Relaxed point defects in Ba3Ga2O6 (I4/mmm)

Each is one defect in a periodic cell, named by the atoms that it adds and removes. Nearby atoms may have rearranged, and its site needn't be the most stable one. Unless it was free, the lattice is the bulk crystal's, which may come from another functional.

Ga in place of one O atom (Ba27Ga19O53, charge +2, atomic moments summing to 0.8 μB), relaxed in r2SCAN:
99
Lattice="11.8848 0 0 0 11.8848 0 5.9424 5.9424 10.8251" pbc="T T T"
Ba 3.979 3.977 0.002
Ba 7.976 4.007 0.015
Ba 0.042 7.925 0.015
Ba 3.996 7.925 0.024
Ba 7.897 7.924 0.018
Ba 7.968 11.836 0.018
Ba 3.974 11.872 0.001
Ga 11.592 1.995 1.275
O 7.8 1.982 1.85
O 3.982 1.979 1.86
O 1.924 4.029 1.881
O 5.929 3.971 1.893
O 10.002 3.971 1.92
O 3.971 5.95 1.908
O 7.925 5.924 1.919
O 2.013 7.925 1.899
O 5.951 7.924 1.926
O 9.885 7.919 1.851
O 3.972 9.899 1.908
O 7.929 9.919 1.921
O 1.922 11.814 1.883
O 5.931 11.874 1.893
O 9.99 11.875 1.929
O 11.886 6.014 1.95
O 11.877 9.832 1.952
Ga 2.105 1.98 2.168
Ga 5.91 1.98 2.288
Ga 5.934 5.937 2.291
Ga 2.002 5.969 2.313
Ga 9.903 5.981 2.304
Ga 2.003 9.876 2.314
Ga 5.93 9.908 2.292
Ga 9.903 9.862 2.308
Ga 9.549 1.972 2.402
Ba 3.948 3.966 3.944
Ba 3.946 11.88 3.943
Ba 7.869 4.033 3.995
Ba 11.884 4.014 3.971
Ba 3.988 7.922 3.977
Ba 7.915 7.922 3.964
Ba 11.902 7.922 3.978
Ba 7.866 11.811 3.998
Ba 11.885 11.834 3.97
O 13.778 13.866 4.031
O 5.919 5.941 4.178
O 9.9 5.966 4.175
O 13.888 5.959 4.191
O 5.917 9.906 4.178
O 9.899 9.878 4.178
O 13.888 9.886 4.193
O 5.922 13.866 4.152
O 9.789 13.865 4.219
O 3.959 3.877 6.621
O 8.018 4.001 6.619
O 8.02 11.843 6.619
O 11.893 11.874 6.649
O 3.955 11.975 6.621
O 11.89 3.975 6.65
O 7.959 7.928 6.662
O 11.999 7.922 6.68
Ba 9.973 5.938 6.839
Ba 9.979 9.911 6.836
Ba 5.963 13.864 6.811
Ba 9.966 13.864 6.826
Ba 13.816 13.867 6.793
Ba 5.976 5.909 6.878
Ba 13.915 5.939 6.888
Ba 5.969 9.939 6.877
Ba 13.92 9.906 6.893
O 4.147 7.921 6.969
Ga 8.236 7.933 8.51
Ga 11.96 7.925 8.549
Ga 11.904 11.881 8.531
Ga 8.016 11.996 8.466
Ga 15.762 11.969 8.482
Ga 8.014 15.72 8.466
Ga 15.764 15.766 8.481
Ga 11.903 15.852 8.532
Ga 15.739 7.908 8.8
O 6.121 11.971 8.794
O 6.124 15.765 8.8
O 15.901 5.748 8.902
O 11.949 5.901 8.937
O 10.088 7.925 8.937
O 11.954 9.944 8.936
O 15.899 10.107 8.9
O 9.876 11.798 8.928
O 13.84 11.961 8.896
O 8.057 13.86 8.911
O 11.819 13.87 8.908
O 13.843 15.776 8.894
O 9.865 15.937 8.929
O 7.801 6.208 8.985
O 13.863 7.921 9.027
O 7.813 9.668 8.974
O 15.903 13.869 8.977
O 16.751 7.929 10.38
Ba 5.991 10.343 10.665
Ba 5.99 17.398 10.675

Ga in place of one O atom (Ba27Ga19O53, charge +4, atomic moments summing to 0.8 μB), loosely relaxed in r2SCAN:
99
Lattice="11.8848 0 0 0 11.8848 0 5.9424 5.9424 10.8251" pbc="T T T"
Ba 3.959 4.002 0.005
Ba 7.994 7.938 0.007
Ba 3.907 8.064 0.08
O 1.458 1.342 0.969
O 10.361 1.276 0.968
O 3.171 10.295 1.731
O 5.969 8.146 1.849
O 5.916 11.605 1.793
O 4.149 1.911 1.883
O 7.732 1.896 1.895
O 11.865 5.813 1.897
O 7.942 6.036 1.933
O 3.979 6.077 1.934
O 8.298 10.11 1.943
O 11.747 10.53 1.925
Ga 11.86 12.682 1.946
O 2.009 4.032 1.987
O 9.889 4.01 1.969
O 5.946 4.059 1.968
O 1.755 7.875 1.975
O 10.101 7.904 1.978
Ga 2.375 2.244 2.291
Ga 9.505 2.244 2.287
Ga 9.951 5.936 2.339
Ga 1.92 5.956 2.343
Ga 5.957 6.003 2.274
Ga 6.339 9.914 2.311
Ga 5.94 2.14 2.369
Ga 1.647 9.694 2.407
Ga 10.022 9.684 2.461
Ba 4.006 11.769 3.905
Ba 11.889 3.903 4.045
Ba 3.958 8.001 3.957
O 9.917 13.736 4.036
O 13.871 13.712 4.034
Ba 4.023 4.109 4.064
Ba 7.86 4.093 4.064
O 5.94 6.068 4.146
Ba 7.964 7.881 4.083
Ba 7.901 11.905 4.125
O 9.909 5.89 4.214
O 13.87 5.923 4.211
Ba 11.879 7.72 4.224
O 6.055 9.886 4.16
O 13.637 9.851 4.246
O 5.932 13.836 4.201
O 10.014 9.906 4.279
Ba 11.886 11.711 4.609
O 3.901 3.871 6.582
O 7.983 3.859 6.585
O 3.948 7.921 6.635
O 11.914 3.874 6.683
O 7.965 7.906 6.668
O 3.948 11.815 6.682
O 7.964 11.849 6.733
Ba 5.941 5.932 6.762
O 11.883 7.925 6.774
Ba 5.935 13.773 6.843
Ba 9.943 5.905 6.925
Ba 13.853 5.921 6.904
Ba 5.959 9.863 6.907
Ba 13.879 13.794 6.927
Ba 9.901 9.862 7.04
Ba 13.879 9.856 7.01
O 11.881 11.876 6.958
Ba 9.926 13.816 6.978
Ga 7.977 15.748 8.438
Ga 15.804 15.75 8.433
Ga 7.939 7.894 8.54
Ga 15.85 7.898 8.517
Ga 11.89 7.883 8.636
Ga 7.928 11.849 8.609
Ga 15.859 11.822 8.565
Ga 11.91 15.8 8.568
O 7.961 5.846 8.743
O 15.829 5.866 8.75
O 5.932 15.68 8.669
O 5.954 7.845 8.816
Ga 11.885 11.898 8.789
O 15.845 13.81 8.904
O 9.929 15.806 8.873
O 13.885 15.798 8.915
O 11.911 5.904 8.975
O 9.891 7.911 8.964
O 13.889 7.908 8.96
O 7.915 9.866 8.968
O 15.872 9.857 8.956
O 5.95 11.819 9.008
O 7.933 13.84 8.95
O 11.886 9.875 9.074
O 9.885 11.903 9.087
O 13.894 11.869 9.052
O 11.895 13.861 9.101
Ba 5.967 5.673 10.209
Ba 13.926 5.945 10.742
Ba 5.937 13.751 10.725
Ba 9.872 5.943 10.754
Ba 5.946 9.722 10.802
Ba 13.879 9.919 10.816

Ga in place of one Ba atom (Ba26Ga19O54, charge -1), loosely relaxed in r2SCAN:
99
Lattice="11.8848 0 0 0 11.8848 0 5.9424 5.9424 10.8251" pbc="T T T"
Ba 7.937 3.948 0.008
Ba 3.948 3.95 0.005
Ba 3.949 7.936 0.008
Ba 7.938 7.936 0.009
Ba 11.884 11.883 0.008
O 11.887 9.892 1.849
O 3.961 1.974 1.89
O 7.928 1.972 1.889
O 11.885 1.98 1.861
O 1.972 3.96 1.888
O 5.944 3.957 1.885
O 9.914 3.96 1.89
O 3.961 5.938 1.886
O 7.927 5.939 1.886
O 11.883 5.943 1.881
O 1.976 7.92 1.888
O 5.943 7.918 1.886
O 9.911 7.925 1.89
O 3.966 9.909 1.887
O 7.919 9.911 1.888
O 1.992 11.884 1.851
O 5.943 11.887 1.882
O 9.9 11.883 1.857
Ga 1.942 1.938 2.288
Ga 9.942 1.942 2.286
Ga 5.942 1.966 2.28
Ga 1.968 5.942 2.281
Ga 5.943 5.938 2.277
Ga 9.917 5.943 2.279
Ga 1.937 9.947 2.294
Ga 5.942 9.915 2.279
Ga 9.949 9.945 2.291
Ba 11.887 3.931 3.947
Ba 3.956 3.957 3.936
Ba 7.93 3.951 3.934
Ba 3.96 7.924 3.933
Ba 7.923 7.926 3.933
Ba 11.89 7.964 3.949
Ba 3.922 11.88 3.948
Ba 7.961 11.885 3.947
Ga 11.863 11.928 3.936
O 9.858 9.862 4.147
O 13.919 9.853 4.149
O 9.881 13.893 4.146
O 13.898 13.902 4.146
O 5.946 5.934 4.151
O 9.913 5.944 4.153
O 13.856 5.941 4.155
O 5.944 9.914 4.153
O 5.942 13.856 4.154
O 3.961 3.959 6.662
O 7.928 3.96 6.661
O 11.887 3.955 6.674
O 3.961 7.923 6.662
O 7.929 7.925 6.661
O 11.886 7.926 6.674
O 3.961 11.884 6.674
O 7.928 11.881 6.673
Ba 9.94 9.937 6.841
Ba 13.835 9.936 6.834
O 11.885 11.886 6.751
Ba 9.934 13.833 6.843
Ba 13.837 13.832 6.841
Ba 5.946 5.943 6.864
Ba 9.909 5.94 6.867
Ba 13.866 5.942 6.866
Ba 5.942 9.9 6.864
Ba 5.947 13.865 6.867
Ga 7.93 7.927 8.534
Ga 11.887 7.928 8.548
Ga 15.843 7.927 8.534
Ga 7.931 11.883 8.547
Ga 15.843 11.884 8.549
Ga 7.93 15.84 8.534
Ga 11.887 15.84 8.549
Ga 15.843 15.84 8.535
Ga 11.886 11.883 8.608
O 7.924 5.941 8.92
O 11.888 5.94 8.926
O 15.848 5.941 8.919
O 5.943 7.922 8.92
O 9.906 7.92 8.924
O 13.867 7.921 8.924
O 7.923 9.901 8.923
O 15.848 9.902 8.924
O 5.945 11.88 8.925
O 7.923 13.865 8.924
O 15.85 13.864 8.924
O 5.944 15.847 8.919
O 9.904 15.846 8.924
O 13.869 15.846 8.924
O 11.887 9.894 8.969
O 9.896 11.884 8.969
O 13.876 11.884 8.968
O 11.887 13.874 8.968
Ba 13.872 5.941 10.823
Ba 5.945 9.898 10.824
Ba 5.944 13.865 10.821
Ba 9.906 17.822 10.822
